Relaxed structures: I41/amd ThCl4(101) on I-42d CuInSe2(110)

1 cell of ThCl4(101) on 1 of CuInSe2(110), with [1-1-1] along [1-11]; the film is strained by +2.5% and −3.8% in the plane and +0.0% along its normal. The learned potential PET-MAD placed the film on the substrate, for up to three pairs of terminations. DFT then relaxed up to 6 Å on each side of the interface, with the rest of the substrate held and the rest of the film rigid, and the same atoms of each slab alone.

The interface (32 Cl, 11 Cu, 11 In, 22 Se and 8 Th atoms), relaxed in r2SCAN+rVV10:
84
Lattice="7.1032 0 0 -2.3901 6.689 0 0 0 57.6" pbc="T T F"
Se 2.552 0.927 6.884
Se 4.715 4.078 7.051
Cu 2.667 3.074 7.772
In -1.908 6.515 7.755
Cu 3.309 0.126 8.993
Se 1.193 4.343 9.096
In 5.916 3.265 9.198
Se 5.732 0.689 9.328
Se 2.285 0.762 11.097
In 2.359 3.377 11.22
Cu 4.705 6.684 11.204
Se 4.801 4.273 11.354
Se 5.988 0.937 13.145
In 3.552 0 13.268
Cu -1.195 3.345 13.268
Se 1.099 4.08 13.392
Se 4.65 4.08 15.19
In 0 0 15.314
Cu 2.357 3.345 15.314
Se 2.436 0.937 15.438
Se 1.241 4.282 17.236
Cu 3.552 0 17.36
In -1.195 3.345 17.36
Se 5.845 0.735 17.483
Se 2.294 0.735 19.282
Cu 0 0 19.405
In 2.357 3.345 19.405
Se 4.793 4.282 19.529
Se 5.988 0.937 21.327
In 3.552 0 21.451
Cu -1.195 3.345 21.451
Se 1.099 4.08 21.575
Se 4.637 4.071 23.331
Cu 2.352 3.323 23.489
In 4.705 6.674 23.492
Se 2.431 0.921 23.652
Se 1.231 4.323 25.377
In -1.179 3.32 25.469
Se 5.805 0.721 25.644
Cu 3.452 0.023 25.682
Cu -2.013 6.504 27.022
In 2.501 3.33 27.399
Se 4.901 4.241 27.629
Se 2.389 0.77 27.708
Cl 1.586 4.903 29.376
Cl 0.085 1.741 30.011
Cl 3.689 2.453 30.508
Th 2.501 0.054 30.757
Cl 5.148 5.062 30.811
Th 5.955 2.637 32.302
Cl 4.899 0.172 32.441
Cl 0.559 4.621 32.76
Cl 1.278 1.129 32.961
Cl 3.882 3.819 33.671
Cl -0.795 2.301 35.16
Cl 1.956 5.291 35.724
Cl 2.491 1.744 36.064
Cl -1.647 6.01 36.077
Th 4.299 3.656 36.485
Th 0.614 6.258 37.903
Cl 4.796 1.494 38.336
Cl -0.548 3.911 38.324
Cl 2.961 4.617 38.67
Cl 1.001 0.926 39.231
Cl 0.96 6.07 40.781
Cl 6.101 2.37 41.345
Cl 2.498 3.09 41.698
Cl 4.246 5.512 41.685
Th 1.341 0.735 42.107
Th 4.759 3.338 43.525
Cl 3.597 0.99 43.945
Cl -0.552 5.263 43.958
Cl 0.003 1.696 44.291
Cl 2.756 4.695 44.853
Cl 5.075 3.111 46.419
Cl 0.883 6.076 46.88
Cl 6.69 0.117 47.228
Cl 1.305 2.609 47.265
Th 3.125 4.483 47.797
Th 1.826 0.391 48.956
Cl 3.643 2.275 49.597
Cl 5.384 4.734 49.596
Cl 1.692 5.495 49.981
Cl 0.308 1.455 50.729

The strained slab of I41/amd ThCl4(101) alone (32 Cl and 8 Th atoms), relaxed in r2SCAN+rVV10:
40
Lattice="7.1032 0 0 -2.3901 6.689 0 0 0 34.56" pbc="T T F"
Cl 1.574 5.421 6.549
Cl 0.365 1.608 7.311
Cl 3.848 2.21 7.588
Cl 5.338 4.825 7.834
Th 0.171 6.64 8.313
Th 5.984 2.542 9.494
Cl 4.854 0.176 10.009
Cl 0.624 4.47 10.096
Cl 1.169 0.99 10.405
Cl 3.963 3.804 10.876
Cl -0.777 2.294 12.444
Cl 1.973 5.284 13.008
Cl 2.509 1.737 13.348
Cl -1.63 6.003 13.361
Th 4.317 3.649 13.77
Th 0.631 6.251 15.187
Cl 4.814 1.487 15.621
Cl -0.531 3.904 15.608
Cl 2.978 4.61 15.954
Cl 1.018 0.919 16.515
Cl 0.978 6.063 18.065
Cl 6.118 2.363 18.63
Cl 2.515 3.083 18.983
Cl 4.264 5.505 18.969
Th 1.358 0.728 19.391
Th 4.776 3.331 20.809
Cl 3.614 0.983 21.23
Cl -0.535 5.256 21.242
Cl 0.02 1.689 21.575
Cl 2.773 4.688 22.137
Cl 5.092 3.104 23.703
Cl 0.901 6.069 24.164
Cl 6.707 0.11 24.512
Cl 1.323 2.602 24.549
Th 3.142 4.476 25.081
Th 1.843 0.384 26.24
Cl 3.66 2.268 26.881
Cl 5.402 4.727 26.88
Cl 1.709 5.488 27.265
Cl 0.325 1.448 28.013
